Relaxed structures: amorphous SiO2/HfO2 with an oxide layer of 75% W and 25% Ga

Each slab has the added oxide between SiO2 below and HfO2 above. Learned potentials melted, quenched and relaxed it. DFT then relaxed only its middle, for up to 12 steps.

A slab (Ga2Hf24O117Si24W6), relaxed in r2SCAN:
173
Lattice="10.5 0 0 0 10.5 0 0 0 30" pbc="T T F"
O 3.003 5.303 5.111
O 2.218 7.992 5.145
O 0.328 6.162 5.345
O 0.389 10.054 5.382
Si 1.937 6.441 5.649
O 3.007 0.001 5.674
O 3.948 2.685 5.665
O 8.006 0.011 5.803
O 5.602 4.932 5.891
O 9.13 8.247 5.871
Si 1.809 9.397 5.907
Si 4.059 4.326 5.957
O 8.254 5.712 6.109
Si 9.542 6.713 6.223
Si 9.46 9.825 6.165
Si 3.913 1.186 6.384
O 5.473 0.71 6.54
Si 6.841 5.403 6.889
Si 6.946 0.243 7.046
O 2.064 6.485 7.275
O 3.537 4.511 7.438
O 1.465 8.93 7.47
O 6.519 6.773 7.712
O 10.076 6.903 7.749
O 9.767 10.467 7.655
O 3.166 1.264 7.829
O 7.048 4.171 7.944
O 6.835 9.361 7.916
O 7.665 1.368 7.997
Si 1.074 7.456 8.11
Si 9.141 1.09 8.672
O 3.855 9.355 8.748
Si 6.793 7.977 8.771
O 10.055 2.446 8.907
Si 3.088 5.008 8.901
Si 8.209 3.887 9.035
Si 3.099 0.26 9.171
O 9.517 4.727 9.213
O 1.487 4.836 9.18
O 3.659 6.509 9.187
O 1.144 7.658 9.695
Si 4.058 7.996 9.687
Si 0.421 3.735 9.83
O 8.067 7.781 9.763
O 3.842 3.942 9.881
O 5.631 7.97 9.863
O 1.75 10.193 9.956
O 9.046 0.409 10.13
O 1.6 2.57 10.183
O 3.843 1.248 10.259
O 7.505 3.321 10.346
Si 3.138 2.675 10.616
Si 1.719 8.751 10.77
O 3.277 8.362 11.041
O 7.114 5.804 11.17
Si 7.817 7.269 11.306
O 10.493 4.015 11.419
Si 7.101 4.264 11.648
Si 8.85 0.493 11.733
O 7.244 0.428 11.957
O 3.74 5.834 12.05
O 9.219 7.162 12.099
O 3.277 3.031 12.228
O 5.689 3.753 12.173
O 6.85 8.261 12.153
O 1.025 8.475 12.191
O 9.527 1.797 12.371
O 2.433 0.441 12.475
O 9.427 9.73 12.538
Si 9.676 3.378 12.648
O 8.201 4.039 12.779
Si 6.648 9.707 12.845
Si 10.079 8.289 12.922
O 5.036 10.039 12.928
W 4.142 4.515 13.008
W 3.596 0.401 13.698
O 5.661 5.342 14.125
O 10.219 3.652 14.154
O 7.313 9.734 14.28
O 3.052 4.642 14.44
O 10.132 7.885 14.489
O 5.702 1.489 14.694
O 3.134 1.825 14.724
O 2.891 9.554 14.703
O 6.261 7.576 15.639
W 6.312 5.795 15.732
O 8.326 2.458 15.844
O 2.757 7.094 15.759
Ga 7.318 9.138 15.933
W 9.781 3.529 16.017
Ga 2.269 5.329 15.988
O 8.146 5.603 15.958
O 0.384 5.28 16.077
W 6.323 1.912 16.265
O 0.624 2.422 16.313
O 6.205 3.7 16.261
Hf 9.878 7.142 16.438
W 2.56 8.791 16.407
Hf 2.653 2.159 16.662
O 4.899 5.647 16.842
O 7.168 0.269 16.866
O 1.95 0.111 17.001
O 4.594 1.396 16.974
O 8.544 8.415 16.982
O 0.936 8.278 17.139
O 2.803 4.058 17.178
O 4.057 9.038 17.276
O 9.457 3.868 17.793
O 6.435 1.9 18.532
O 9.779 0.669 18.556
O 9.801 6.503 18.589
O 2.704 1.788 18.69
O 2.853 6.796 18.654
Hf 4.495 5.761 18.844
O 6.243 6.681 18.757
Hf 4.518 0.421 18.898
Hf 1.135 0.296 19.047
Hf 7.902 0.326 18.985
O 5.982 9.682 19.318
Hf 9.691 4.717 19.551
O 3.097 9.743 19.606
O 4.485 4.036 19.91
O 8.281 9.084 19.925
O 1.007 4.004 19.971
O 0.758 9.076 19.959
O 7.9 4.064 20.082
Hf 9.768 7.785 20.225
Hf 2.544 7.902 20.247
Hf 6.514 7.908 20.212
Hf 6.38 2.897 20.306
Hf 2.595 2.964 20.341
O 4.568 1.489 20.638
O 7.714 1.341 20.691
O 1.29 1.378 20.725
O 4.508 6.998 20.661
O 0.958 6.667 20.78
O 8.109 6.67 20.775
O 2.769 2.658 22.384
O 6.266 2.659 22.381
O 9.767 2.66 22.382
O 2.77 7.905 22.368
O 6.273 7.909 22.367
O 9.776 7.906 22.365
O 2.771 0.131 22.572
O 6.27 0.132 22.576
O 9.773 0.132 22.57
O 2.773 5.376 22.567
O 6.271 5.379 22.56
O 9.771 5.378 22.565
Hf 1.023 6.493 22.848
Hf 4.521 6.495 22.847
Hf 8.022 6.496 22.846
Hf 1.021 1.247 22.864
Hf 4.52 1.248 22.868
Hf 8.022 1.248 22.865
Hf 2.772 3.911 23.966
Hf 6.27 3.914 23.961
Hf 9.769 3.912 23.964
Hf 2.771 9.154 23.956
Hf 6.272 9.156 23.957
Hf 9.773 9.155 23.953
O 1.017 2.613 24.338
O 4.522 2.616 24.341
O 8.019 2.618 24.337
O 1.021 7.857 24.324
O 4.525 7.863 24.319
O 8.024 7.863 24.319
O 1.021 5.056 24.381
O 4.522 5.06 24.382
O 8.018 5.062 24.38
O 1.021 10.3 24.385
O 4.518 10.303 24.391
O 8.024 10.304 24.386

A slab (Ga2Hf24O117Si24W6), relaxed in r2SCAN:
173
Lattice="10.5 0 0 0 10.5 0 0 0 30" pbc="T T F"
O 2.867 2.865 5.238
O 5.545 3.432 5.204
O 0.218 3.483 5.199
O 0.972 0.906 5.336
O 7.656 1.917 5.273
O 0.403 8.743 5.393
O 8.999 10.304 5.393
O 10.279 6.094 5.51
O 8.203 4.44 5.609
Si 1.363 2.436 5.726
Si 7.058 3.302 5.821
O 2.228 7.192 5.922
Si 0.024 10.211 5.914
Si 9.795 4.607 5.96
Si 7.805 0.562 6.138
Si 4.264 2.882 6.084
Si 0.621 7.326 6.133
O 6.435 10.212 6.133
O 4.045 9.175 6.383
O 4.459 1.349 6.612
Si 3.308 7.849 6.931
Si 5.028 10.358 6.916
O 4.31 6.599 7.221
O 1.403 2.57 7.348
O 4.238 3.925 7.341
O 6.815 3.069 7.392
O 10.083 4.404 7.571
O 0.079 10.281 7.552
O 8.265 0.832 7.683
O 0.199 7.421 7.717
O 2.075 5.135 7.753
Si 3.682 5.298 7.975
Si 1.043 3.939 8.148
O 7.292 5.581 8.296
O 2.537 8.238 8.32
Si 7.219 4.09 8.545
O 5.268 10.115 8.495
Si 9.358 0.05 8.604
Si 1.074 7.964 8.98
O 8.577 9.141 8.992
O 4.346 5.507 9.462
O 6.242 7.628 9.534
O 1.257 3.7 9.727
O 9.834 0.826 9.935
O 7.381 3.277 9.897
O 0.837 9.314 9.854
Si 7.398 8.661 9.99
Si 5.171 10.392 10.084
O 0.793 6.862 10.152
O 4.928 1.451 10.347
Si 5.477 6.381 10.283
O 1.908 1.249 10.362
Si 0.705 0.225 10.615
O 6.662 9.975 10.599
O 4.067 9.496 10.89
Si 1.826 2.774 10.965
O 6.556 5.463 11.028
O 8.167 7.985 11.285
Si 7.12 3.995 11.367
O 3.323 3.105 11.512
O 4.694 7.043 11.541
Si 4.676 2.215 11.77
Si 0.933 7.003 11.767
O 2.283 7.841 12.018
Si 3.83 8.311 11.979
O 0.739 2.812 12.134
O 5.938 3.175 12.089
O 8.474 4.061 12.153
O 0.602 10.494 12.209
O 0.745 5.612 12.465
Ga 10.175 4.165 12.635
O 10.377 8.042 12.631
O 4.587 1.132 12.943
W 8.203 8.285 13.095
O 6.687 9.137 13.32
Si 0.395 9.444 13.396
O 4.147 8.74 13.512
O 8.047 6.757 13.803
O 9.333 9.732 13.992
Ga 5.36 10.495 14.089
O 1.548 9.269 14.447
O 9.85 4.141 14.484
O 6.991 0.525 14.918
Hf 3.298 8.793 15.388
O 4.251 10.421 15.57
O 9.008 1.986 15.664
W 8.56 0.274 15.777
O 7.885 8.683 15.841
W 10.063 3.776 16.191
O 5.067 7.832 16.188
O 10.393 10.43 16.271
O 7.202 6.055 16.49
O 0.904 2.632 16.61
O 0.442 5.295 16.642
O 2.245 7.724 16.83
W 6.743 7.662 16.78
O 8.759 3.851 17.432
O 8.051 0.158 17.524
Hf 0.904 0.866 17.654
Hf 1.101 6.7 17.922
O 2.705 10.451 17.884
O 9.573 7.476 18.092
O 6.971 7.984 18.628
O 0.133 10.049 18.945
O 1.997 5.132 19.01
O 10.014 2.008 19.114
O 4.784 5.015 19.168
O 4.561 9.335 19.238
O 4.58 1.822 19.266
O 2.122 1.968 19.271
O 7.459 2.023 19.33
O 7.505 5.527 19.295
Hf 8.632 0.326 19.444
O 9.916 5.447 19.385
W 3.497 0.257 19.52
Hf 8.554 3.709 19.497
Hf 3.37 3.723 19.603
W 8.648 7.017 19.59
O 1.39 7.412 19.933
O 8.883 8.855 20.12
O 7.002 0.04 20.719
Hf 5.89 5.458 20.726
Hf 0.408 9.009 20.686
O 2.081 10.36 20.672
Hf 6.035 1.94 20.791
Hf 0.726 2.044 20.805
Hf 0.856 5.451 20.773
Hf 5.881 8.769 20.771
O 7.097 3.756 21.003
O 7.165 7.207 20.985
O 1.946 3.74 21.126
O 9.9 3.643 21.168
O 9.823 7.014 21.242
O 4.547 0.305 21.276
O 9.915 0.406 21.273
O 4.578 3.62 21.271
O 4.649 7.195 21.264
O 0.521 1.954 22.9
O 5.77 1.953 22.898
O 0.522 5.455 22.901
O 5.772 5.455 22.901
O 0.522 8.954 22.9
O 5.772 8.953 22.901
O 3.243 1.952 23.095
O 8.494 1.951 23.094
O 3.243 5.45 23.095
O 8.494 5.451 23.096
O 3.244 8.949 23.096
O 8.493 8.951 23.096
Hf 4.357 0.201 23.383
Hf 9.607 0.201 23.383
Hf 4.357 3.7 23.383
Hf 9.609 3.7 23.384
Hf 4.358 7.201 23.385
Hf 9.608 7.202 23.384
Hf 1.771 1.949 24.484
Hf 7.021 1.949 24.484
Hf 1.771 5.449 24.486
Hf 7.022 5.449 24.485
Hf 1.772 8.948 24.485
Hf 7.021 8.949 24.484
O 0.476 0.203 24.857
O 2.917 0.199 24.906
O 5.725 0.204 24.856
O 8.167 0.199 24.906
O 0.475 3.703 24.858
O 2.917 3.699 24.909
O 5.726 3.703 24.856
O 8.167 3.699 24.908
O 0.475 7.205 24.86
O 2.916 7.197 24.908
O 5.725 7.204 24.859
O 8.166 7.199 24.907

A slab (Ga2Hf24O117Si24W6), relaxed in r2SCAN:
173
Lattice="10.5 0 0 0 10.5 0 0 0 30" pbc="T T F"
O 1.528 5.65 5.172
O 10.086 7.745 5.271
O 4.692 8.739 5.313
O 2.846 0.21 5.421
O 0.362 1.265 5.447
O 2.357 2.89 5.373
O 7.409 8.107 5.36
O 3.949 4.829 5.797
O 2.122 8.178 5.792
O 8.904 10.155 5.841
Si 1.901 1.433 5.935
Si 2.369 4.428 5.927
Si 0.961 7.053 5.854
Si 8.849 8.543 5.993
Si 3.306 9.261 6.019
O 8.444 2.309 6.073
O 6.804 4.389 6.086
Si 5.981 8.136 6.123
Si 9.491 1.085 6.293
Si 5.364 5.053 6.567
O 5.612 6.641 6.606
Si 8.04 3.655 6.896
O 9.398 4.539 7.148
O 1.598 4.3 7.383
O 0.579 6.617 7.371
O 6.166 9.104 7.431
O 1.927 1.31 7.568
O 8.875 8.168 7.567
O 3.611 9.394 7.619
O 9.86 1.13 7.88
Si 0.256 5.11 7.886
O 5.057 4.369 7.998
O 7.438 3.297 8.373
Si 4.966 9.235 8.51
Si 0.757 1.27 8.684
Si 8.706 8.283 9.142
Si 6.123 3.888 9.165
O 4.811 7.86 9.37
O 1.019 10.331 9.447
O 5.074 0.007 9.473
O 0.173 5.087 9.466
O 7.807 7.007 9.459
O 7.989 9.615 9.759
O 2.263 8.045 9.899
O 10.144 8.132 9.85
O 0.588 2.244 9.95
O 5.285 2.866 10.117
Si 0.966 8.947 10.242
O 6.601 4.961 10.273
Si 3.711 7.895 10.547
Si 7.469 6.222 10.818
O 8.721 1.379 10.905
Si 4.916 0.027 11.086
Si 7.954 10.477 11.131
Ga 10.267 4.975 11.192
Si 10.194 1.986 11.326
O 3.154 3.906 11.44
Si 4.388 2.816 11.46
O 3.729 6.544 11.454
O 4.167 9.136 11.514
O 3.963 1.252 11.553
O 6.426 0.159 11.662
O 8.793 5.894 11.657
O 6.499 7.15 11.725
O 0.984 9.057 11.859
O 10.106 3.403 12.016
Si 2.89 5.316 12.21
O 8.771 9.68 12.314
O 0.277 0.898 12.39
O 1.291 5.673 12.378
O 5.185 3.109 12.858
Hf 5.386 6.84 13.257
W 10.376 9.728 13.269
O 3.802 5.39 13.55
O 10.135 7.979 13.797
O 6.292 5.223 14.022
Ga 0.382 6.305 14.032
O 4.108 8.204 14.067
O 1.606 9.722 14.379
W 4.97 3.83 14.574
O 10.024 4.892 14.651
O 9.723 0.172 14.763
O 6.625 7.543 14.757
O 3.377 3.263 15.019
O 1.757 6.888 15.138
W 2.662 8.448 15.108
O 6.012 2.808 15.566
O 9.115 2.573 15.747
O 1.097 1.775 15.77
Si 10.041 1.246 15.966
Si 9.407 4.192 15.957
W 6.595 6.258 16.021
O 5.032 5.344 16.098
O 7.956 5.041 16.214
O 4.032 1.233 16.5
O 3.178 8.855 16.681
O 6.867 10.38 16.799
W 2.536 2.093 16.891
Hf 5.988 1.551 17.32
O 10.252 4.32 17.286
O 10.075 0.456 17.383
O 6.519 7.392 17.376
O 9.508 8.251 17.44
O 2.722 3.76 17.457
O 2.074 1.295 18.395
O 7.45 2.283 18.459
Hf 6.667 9.335 18.459
W 10.051 9.405 18.584
O 5.316 0.217 18.825
O 5.004 2.867 18.784
O 8.31 5.59 19.018
O 1.258 9.044 18.971
O 1.546 5.878 19.058
O 5.002 5.377 19.18
O 8.348 10.158 19.2
Hf 10.252 4.62 19.268
Hf 3.186 4.317 19.444
Hf 6.781 4.071 19.485
O 1.21 3.361 19.782
O 6.617 7.957 20.032
O 8.97 3.336 20.121
O 3.392 8.019 20.241
O 9.825 8.225 20.161
Hf 1.56 7.287 20.399
Hf 4.962 1.485 20.507
Hf 8.297 1.488 20.46
Hf 1.657 1.558 20.548
Hf 4.92 6.855 20.56
Hf 8.348 6.855 20.556
O 10.267 0.704 20.774
O 3.379 2.842 20.753
O 6.559 2.816 20.935
O 3.224 0.364 21.003
O 3.169 5.625 21.04
O 10.179 5.806 20.985
O 6.66 0.333 21.055
O 6.732 5.567 21.067
O 1.446 1.566 22.647
O 4.946 1.565 22.649
O 8.449 1.568 22.648
O 1.448 6.815 22.647
O 4.947 6.815 22.644
O 8.447 6.817 22.646
O 1.451 4.289 22.843
O 4.949 4.288 22.844
O 8.449 4.29 22.842
O 1.453 9.54 22.845
O 4.949 9.539 22.844
O 8.449 9.541 22.843
Hf 3.202 0.154 23.134
Hf 6.699 0.154 23.133
Hf 10.201 0.154 23.131
Hf 3.2 5.403 23.131
Hf 6.699 5.404 23.13
Hf 10.2 5.404 23.129
Hf 1.45 2.817 24.232
Hf 4.95 2.818 24.233
Hf 8.45 2.818 24.232
Hf 1.451 8.067 24.231
Hf 4.949 8.066 24.231
Hf 8.448 8.068 24.231
O 3.197 1.526 24.604
O 6.699 1.525 24.604
O 10.2 1.522 24.604
O 3.201 6.775 24.601
O 6.698 6.774 24.601
O 10.198 6.772 24.601
O 3.2 3.967 24.661
O 6.7 3.966 24.658
O 10.2 3.963 24.654
O 3.2 9.216 24.663
O 6.699 9.215 24.659
O 10.2 9.212 24.654

A slab (Ga2Hf24O117Si24W6), relaxed in r2SCAN:
173
Lattice="10.5 0 0 0 10.5 0 0 0 30" pbc="T T F"
O 2.196 9.582 5.128
O 3.457 1.497 5.267
O 4.907 9.695 5.286
O 2.229 6.995 5.413
O 3.56 4.339 5.51
O 10.252 8.343 5.643
Si 3.481 10.419 5.698
Si 1.383 8.343 5.847
O 7.583 8.795 5.898
Si 3.714 2.834 6.197
Si 2.72 5.62 6.177
O 10.402 2.577 6.408
Si 6.082 9.27 6.363
O 9.355 0.16 6.483
O 1.267 4.969 6.497
Si 9.071 9.065 6.554
O 5.261 2.635 6.717
O 6.335 0.138 7.178
Si 0.986 3.529 7.171
O 5.471 8.047 7.227
Si 9.438 1.567 7.264
O 2.467 2.821 7.294
O 3.37 10.364 7.338
O 7.912 2.169 7.417
O 3.667 6.087 7.423
Si 6.341 1.71 7.533
O 1.453 8.596 7.453
O 7.327 6.521 7.586
O 9.073 8.654 8.143
Si 4.519 7.212 8.235
Si 2.511 9.425 8.356
O 0.241 3.894 8.545
Si 8.249 7.288 8.587
O 10.253 1.353 8.658
O 9.43 6.233 8.883
O 3.45 8.221 8.946
O 6.109 1.79 9.166
Si 10.375 5.121 9.475
O 5.166 6.452 9.468
O 1.767 10.281 9.492
Si 0.473 0.658 9.945
O 1.261 5.794 10.04
O 7.479 7.695 10.04
Si 6.334 6.644 10.528
O 7.034 5.207 10.612
Si 6.216 2.085 10.726
O 9.6 4.362 10.682
O 9.986 10.166 10.812
O 1.082 1.861 10.884
O 4.829 2.862 11.108
O 7.539 2.882 11.306
Si 8.157 4.378 11.364
Si 1.518 5.823 11.624
O 6.295 0.781 11.746
O 5.573 6.907 11.958
Ga 9.829 8.897 12.028
O 2.877 6.585 12.058
Si 1.326 2.696 12.239
O 1.439 4.31 12.174
O 0.247 6.658 12.245
Si 4.307 3.099 12.62
Si 4.319 6.271 12.748
O 8.47 5.108 12.802
O 2.84 2.378 12.854
O 4.332 4.671 12.944
O 8.696 7.817 12.912
O 0.03 2.337 13.162
Si 9.42 6.378 13.216
Si 6.401 1.146 13.33
O 0.574 9.326 13.338
O 5.449 2.458 13.595
O 7.962 1.365 13.791
O 5.574 0.077 14.253
Si 9.41 1.961 14.28
O 4.393 6.921 14.253
O 9.966 6.05 14.699
O 10.177 0.729 15.07
O 2.09 7.943 15.063
W 0.757 9.745 15.077
O 9.19 3.221 15.243
O 2.36 -0.001 15.558
Hf 4.38 0.297 15.744
O 3.599 5.167 15.859
W 3.472 7.267 15.865
O 7.441 9.449 15.891
O 5.973 3.943 15.998
O 1.328 3.977 16.032
O 3.607 2.289 16.084
Hf 9.922 4.763 16.194
O 10.428 8.803 16.247
O 4.314 8.827 16.295
O 8.031 5.63 16.566
W 2.963 3.78 16.764
O 5.723 0.883 17.175
O 8.629 1.174 17.177
W 6.49 5.036 17.182
O 5.32 6.479 17.244
W 7.431 10.352 17.325
O 2.612 6.829 17.444
O 10.385 6.022 17.985
O 9.638 3.663 18.094
O 1.819 3.326 18.318
O 4.18 3.882 18.404
O 8.574 9.344 18.497
O 6.798 3.888 18.638
O 6.248 9.336 18.65
O 0.473 0.745 18.798
Hf 9.185 7.39 18.921
O 3.528 1.111 18.974
O 7.283 6.547 18.983
O 0.484 8.344 19.036
Hf 9.122 1.997 19.117
Hf 5.469 7.56 19.074
O 3.659 8.493 19.067
O 7.225 1.209 19.21
Hf 5.41 2.047 19.167
Ga 2.087 7.444 19.169
W 1.799 1.847 19.515
Hf 0.187 4.696 19.55
O 2.058 5.688 19.93
O 0.258 2.753 20.214
O 9.229 5.797 20.343
O 5.261 5.913 20.347
Hf 3.762 4.624 20.414
Hf 7.282 10.003 20.447
Hf 7.3 4.873 20.461
Hf 0.209 9.763 20.454
Hf 3.741 9.918 20.499
O 5.399 0.603 20.649
O 9.107 0.509 20.667
O 8.435 3.273 20.651
O 2.547 3.012 20.85
O 5.454 3.325 20.799
O 8.953 8.449 20.822
O 1.942 0.46 20.85
O 2.038 8.468 20.945
O 5.58 8.551 20.914
O 0.254 4.412 22.547
O 3.753 4.41 22.548
O 7.256 4.412 22.547
O 0.254 9.66 22.529
O 3.751 9.659 22.529
O 7.253 9.66 22.531
O 0.256 1.889 22.738
O 3.758 1.886 22.737
O 7.257 1.888 22.739
O 0.254 7.133 22.73
O 3.755 7.134 22.732
O 7.255 7.133 22.731
Hf 2.007 3.003 23.033
Hf 5.506 3.002 23.034
Hf 9.006 3.004 23.033
Hf 9.006 8.249 23.014
Hf 2.005 8.251 23.014
Hf 5.506 8.251 23.013
Hf 0.256 0.414 24.117
Hf 3.756 0.412 24.116
Hf 7.257 0.414 24.118
Hf 0.255 5.67 24.127
Hf 3.755 5.671 24.127
Hf 7.255 5.67 24.128
O 2.003 4.378 24.502
O 5.505 4.379 24.502
O 9.004 4.378 24.503
O 2.004 6.82 24.547
O 5.505 6.821 24.549
O 9.005 6.819 24.549
O 2.006 9.625 24.482
O 5.504 9.625 24.48
O 9.008 9.623 24.482
O 2.007 1.564 24.553
O 5.508 1.563 24.556
O 9.006 1.563 24.555

A slab (Ga2Hf24O117Si24W6), relaxed in r2SCAN:
173
Lattice="10.5 0 0 0 10.5 0 0 0 30" pbc="T T F"
O 2.8 1.732 5.05
O 3.78 4.45 5.143
O 2.109 9.531 5.282
O 5.702 6.305 5.398
O 2.849 6.98 5.475
Si 3.501 2.99 5.832
Si 4.111 5.93 5.794
O 8.087 7.658 5.868
Si 2.239 0.499 5.981
Si 1.842 8.138 6.124
O 0.204 7.961 6.181
O 4.866 2.257 6.322
O 8.111 5.045 6.271
Si 7.133 6.383 6.27
O 0.777 1.049 6.407
O 9.102 10.183 6.386
Si 9.228 8.556 6.638
O 8.94 2.442 6.695
Si 9.775 1.052 6.995
O 2.535 3.349 7.097
O 3.264 0.193 7.262
Si 8.142 3.76 7.296
O 4.159 5.885 7.418
O 6.579 3.515 7.574
O 2.259 8.384 7.693
Si 5.511 2.351 7.797
O 6.653 6.576 7.813
O 4.837 8.443 7.826
O 8.918 8.432 8.228
Si 3.508 9.333 8.156
Si 5.133 6.892 8.261
O 6.283 1.079 8.442
O 9.939 0.973 8.615
Si 2.794 3.078 8.666
O 8.663 4.085 8.807
O 4.367 2.756 8.865
O 1.892 1.887 9.219
O 2.491 4.523 9.369
O 3.516 9.745 9.698
Si 0.442 1.467 9.759
O 5.049 6.666 9.812
Si 8.453 8.48 9.805
Si 6.801 0.775 9.97
O 7.661 9.893 9.995
Si 8.73 3.341 10.275
O 7.66 2.094 10.43
O 10.227 2.718 10.435
O 7.512 7.228 10.369
O 0.649 0.287 10.808
Si 6.287 6.259 10.782
O 5.487 0.542 10.927
O 6.355 4.643 10.888
Si 2.433 5.176 10.863
O 9.706 8.345 10.869
O 0.84 5.316 11.104
Si 4.143 10.147 11.138
O 2.949 6.697 11.261
O 8.855 4.399 11.514
O 3.343 4.189 11.752
O 2.995 0.404 12.003
O 4.458 8.795 11.955
Si 1.397 0.243 12.235
Ga 5.072 4.396 12.209
Si 10.226 4.954 12.196
O 5.482 6.47 12.242
Si 4.02 7.294 12.336
W 9.848 8.248 12.781
O 0.934 9.263 12.773
O 9.756 6.398 12.863
O 8.361 9.024 13.01
O 0.824 1.372 13.206
O 0.443 3.993 13.254
O 3.566 7.042 13.844
O 5.145 3.846 13.876
Si 1.086 2.737 14.06
O 2.703 2.753 14.246
O 10.118 8.242 14.781
Si 4.101 3.212 14.92
O 0.313 2.732 15.446
O 4.917 2.128 15.785
O 7.335 3.454 15.811
Hf 3.876 7.364 15.781
O 5.548 8.284 15.922
O 3.61 4.308 16.049
O 2.928 9.086 16.046
O 9.967 0.322 16.066
O 6.891 0.47 16.203
W 9.898 9.107 16.375
O 1.906 6.405 16.553
W 6.623 2.192 16.71
O 8.305 8.872 17.125
Hf 10.496 2.082 17.259
Hf 6.31 9.36 17.345
W 2.61 5.053 17.416
O 4.337 6.261 17.44
O 0.777 8.839 17.434
O 1.625 0.812 17.452
O 1.312 3.848 17.568
O 8.461 1.926 17.709
W 2.674 9.801 17.715
O 4.428 10.448 17.699
O 8.058 6.455 17.76
O 5.844 2.587 18.335
O 2.987 8.344 18.786
O 5.938 8.181 18.938
O 6.619 0.138 19.246
O 9.515 4.738 19.205
O 2.975 5.335 19.243
O 9.785 10.136 19.34
O 10.41 2.166 19.397
W 8.542 6.292 19.388
O 9.977 7.366 19.419
O 2.967 2.561 19.538
Hf 4.785 6.555 19.504
O 2.755 0.123 19.588
Hf 8.458 1.061 19.648
Hf 4.627 1.34 19.623
O 6.511 5.532 19.584
Ga 1.443 1.391 20.199
O 7.971 7.837 20.709
O 8.148 2.72 20.778
Hf 6.397 9.155 20.817
Hf 10.051 3.823 20.941
Hf 2.819 4.054 20.947
Hf 9.95 8.871 20.865
O 5.113 2.671 20.953
Hf 6.548 4.038 20.963
O 4.588 7.912 21.018
Hf 2.813 9.015 20.956
O 1.24 7.976 21.13
O 4.752 0.009 21.238
O 1.143 5.158 21.313
O 4.62 5.22 21.291
O 8.326 5.224 21.384
O 8.135 10.396 21.367
O 1.099 10.474 21.391
O 1.261 2.727 21.454
O 2.938 4.079 23.012
O 6.437 4.077 23.014
O 9.937 4.08 23.015
O 2.938 9.327 23.013
O 6.437 9.328 23.013
O 9.936 9.329 23.012
O 2.938 1.355 23.208
O 6.438 1.355 23.21
O 9.937 1.356 23.209
O 2.938 6.605 23.21
O 6.439 6.604 23.21
O 9.939 6.607 23.206
Hf 1.187 0.243 23.495
Hf 4.688 0.242 23.497
Hf 8.186 0.244 23.497
Hf 1.187 5.493 23.498
Hf 4.688 5.493 23.498
Hf 8.188 5.492 23.497
Hf 2.938 2.828 24.596
Hf 6.437 2.83 24.598
Hf 9.938 2.829 24.598
Hf 2.938 8.079 24.597
Hf 6.439 8.077 24.597
Hf 9.938 8.078 24.596
O 1.187 1.682 25.02
O 4.687 1.682 25.021
O 8.188 1.684 25.022
O 1.191 4.123 24.97
O 4.684 4.123 24.971
O 8.184 4.125 24.972
O 1.187 6.932 25.022
O 4.688 6.932 25.022
O 8.19 6.932 25.022
O 1.186 9.373 24.968
O 4.687 9.373 24.97
O 8.186 9.373 24.97
